Relaxed structures: Fm-3m ZrN(100) on F-43m InSb(100)

4 cells of ZrN(100) on 2 of InSb(100), with [01-1] along [001]; the film is strained by +0.8% and +0.8% in the plane and +0.0% along its normal. The learned potential PET-MAD placed the film on the substrate, for up to three pairs of terminations. DFT then relaxed up to 6 Å on each side of the interface, with the rest of the substrate held and the rest of the film rigid, and the same atoms of each slab alone.

The interface (14 In, 24 N, 14 Sb and 24 Zr atoms), relaxed in r2SCAN+rVV10:
76
Lattice="4.6157 4.6157 0 -4.6157 4.6157 0 0 0 48" pbc="T T F"
Sb -0.364 2.307 6.898
In -2.288 6.902 6.923
Sb 0.401 6.923 6.9
In -4.61 4.614 8.595
In 0.002 4.613 8.593
Sb 2.312 4.602 10.249
Sb -2.303 4.629 10.252
In -2.308 2.308 11.865
In 2.308 2.308 11.865
Sb 0 2.308 13.497
Sb 0 6.923 13.497
In 0 0 15.129
In 0 4.616 15.129
Sb -2.308 4.616 16.761
Sb 2.308 4.616 16.761
In -2.308 2.308 18.393
In 2.308 2.308 18.393
Sb 0 2.308 20.024
Sb 0 6.923 20.024
In 0 0 21.656
In 0 4.616 21.656
Sb -2.299 4.62 23.258
Sb 2.287 4.619 23.304
In 2.235 2.266 24.926
In 2.235 6.974 24.923
Sb -0.096 1.998 26.574
Sb -0.094 7.252 26.573
In 0.939 4.625 27.125
Zr 0.276 2.319 29.57
Zr 2.65 4.63 29.59
Zr 0.276 6.94 29.57
N -2.036 2.335 29.657
N -4.321 4.629 29.672
Zr -2.051 4.629 29.663
N 0.227 4.63 29.663
N -2.036 6.924 29.657
N 0.277 2.324 31.814
N -2.03 4.629 31.809
N 2.575 4.629 31.809
N 0.277 6.935 31.814
Zr -2.034 2.309 31.905
Zr -4.346 4.629 31.917
Zr 0.293 4.629 31.889
Zr -2.034 6.95 31.905
N -2.037 2.322 34.17
Zr 0.271 2.322 34.17
N -4.345 4.629 34.17
Zr -2.037 4.629 34.17
N 0.271 4.629 34.17
Zr 2.579 4.629 34.17
N -2.037 6.937 34.17
Zr 0.271 6.937 34.17
Zr -2.037 2.322 36.46
N 0.271 2.322 36.46
Zr -4.345 4.629 36.46
N -2.037 4.629 36.46
Zr 0.271 4.629 36.46
N 2.579 4.629 36.46
Zr -2.037 6.937 36.46
N 0.271 6.937 36.46
Zr 0.27 2.321 38.731
Zr -2.038 4.628 38.731
Zr 2.578 4.628 38.731
Zr 0.27 6.936 38.731
N -2.037 2.32 38.764
N -4.344 4.628 38.764
N 0.271 4.628 38.764
N -2.037 6.936 38.764
Zr -2.037 2.321 40.909
Zr -4.345 4.629 40.909
Zr 0.271 4.629 40.909
Zr -2.037 6.937 40.909
N 0.272 2.321 41.103
N -2.036 4.629 41.103
N 2.58 4.629 41.103
N 0.272 6.936 41.103

The strained slab of Fm-3m ZrN(100) alone (24 N and 24 Zr atoms), relaxed in r2SCAN+rVV10:
48
Lattice="4.6157 4.6157 0 -4.6157 4.6157 0 0 0 25.6" pbc="T T F"
N -2.048 2.326 7.05
N -4.356 4.634 7.05
N 0.26 4.634 7.05
N -2.048 6.942 7.05
Zr 0.26 2.326 7.215
Zr -2.048 4.634 7.215
Zr 2.568 4.634 7.215
Zr 0.26 6.942 7.215
Zr -2.048 2.326 9.406
N 0.26 2.326 9.355
Zr -4.356 4.634 9.406
N -2.048 4.634 9.355
Zr 0.26 4.634 9.406
N 2.568 4.634 9.355
Zr -2.048 6.942 9.406
N 0.26 6.942 9.355
N -2.048 2.326 11.655
Zr 0.26 2.326 11.655
N -4.356 4.634 11.655
Zr -2.048 4.634 11.655
N 0.26 4.634 11.655
Zr 2.567 4.634 11.655
N -2.048 6.942 11.655
Zr 0.26 6.942 11.655
Zr -2.048 2.326 13.945
N 0.26 2.326 13.945
Zr -4.356 4.634 13.945
N -2.048 4.634 13.945
Zr 0.26 4.634 13.945
N 2.567 4.634 13.945
Zr -2.048 6.942 13.945
N 0.26 6.942 13.945
N -2.048 2.325 16.249
Zr 0.259 2.325 16.216
N -4.356 4.632 16.249
Zr -2.049 4.633 16.216
N 0.26 4.632 16.249
Zr 2.567 4.633 16.216
N -2.048 6.94 16.249
Zr 0.259 6.941 16.216
Zr -2.048 2.326 18.394
Zr -4.356 4.633 18.394
Zr 0.26 4.633 18.394
Zr -2.048 6.941 18.394
N 0.261 2.325 18.589
N -2.047 4.633 18.589
N 2.568 4.633 18.589
N 0.26 6.941 18.589

The interface (14 In, 24 N, 14 Sb and 24 Zr atoms), relaxed in r2SCAN+rVV10:
76
Lattice="4.6157 4.6157 0 -4.6157 4.6157 0 0 0 50.4" pbc="T T F"
Sb 0.006 2.305 7.132
In 0.005 0.554 9.239
In 0.006 4.045 9.244
Sb -2.301 4.619 10.768
Sb 2.311 4.62 10.77
In -2.288 6.929 12.428
In 2.287 6.929 12.427
Sb 0 2.308 14.05
Sb 0 6.923 14.05
In 0 0 15.682
In 0 4.616 15.682
Sb -2.308 4.616 17.314
Sb 2.308 4.616 17.314
In -2.308 2.308 18.946
In 2.308 2.308 18.946
Sb 0 2.308 20.578
Sb 0 6.923 20.578
In 0 0 22.21
In 0 4.616 22.21
Sb -2.308 4.616 23.842
Sb 2.308 4.616 23.842
In -2.31 2.335 25.466
In -2.311 6.902 25.483
Sb -0.017 2.24 27.123
Sb 0.014 6.852 27.123
In 0.628 4.502 28.781
In 4.029 4.505 28.786
Sb -2.276 5.408 29.603
Zr 2.334 3.076 31.641
Zr -0.008 0.688 31.756
Zr -2.282 2.957 31.805
N 0.003 2.973 31.82
Zr 0.06 5.305 31.757
N 2.333 5.343 31.845
N 0.05 7.589 31.822
N -2.285 5.284 31.866
N 2.333 3.002 33.917
N 0.023 0.692 33.986
N -2.282 3 33.96
N 0.028 5.308 33.986
Zr 0.044 2.996 34.068
Zr -2.282 5.332 34.07
Zr 2.333 5.305 34.087
Zr 0.008 7.612 34.069
Zr 0.025 0.692 36.332
Zr -2.283 2.999 36.332
N 0.025 2.999 36.332
Zr 2.333 2.999 36.332
N -2.283 5.307 36.332
Zr 0.025 5.307 36.332
N 2.333 5.307 36.332
N 0.025 7.615 36.332
N 0.025 0.692 38.622
N -2.283 2.999 38.622
Zr 0.025 2.999 38.622
N 2.333 2.999 38.622
Zr -2.283 5.307 38.622
N 0.025 5.307 38.622
Zr 2.333 5.307 38.622
Zr 0.025 7.615 38.622
Zr 0.024 0.691 40.893
Zr -2.284 2.998 40.893
N 0.025 2.998 40.926
Zr 2.332 2.998 40.893
N -2.283 5.306 40.926
Zr 0.024 5.306 40.893
N 2.333 5.306 40.926
N 0.025 7.613 40.926
Zr 0.025 2.999 43.071
Zr -2.283 5.307 43.071
Zr 2.333 5.307 43.071
Zr 0.025 7.614 43.071
N 0.026 0.691 43.266
N -2.282 2.999 43.266
N 2.333 2.999 43.266
N 0.026 5.306 43.266
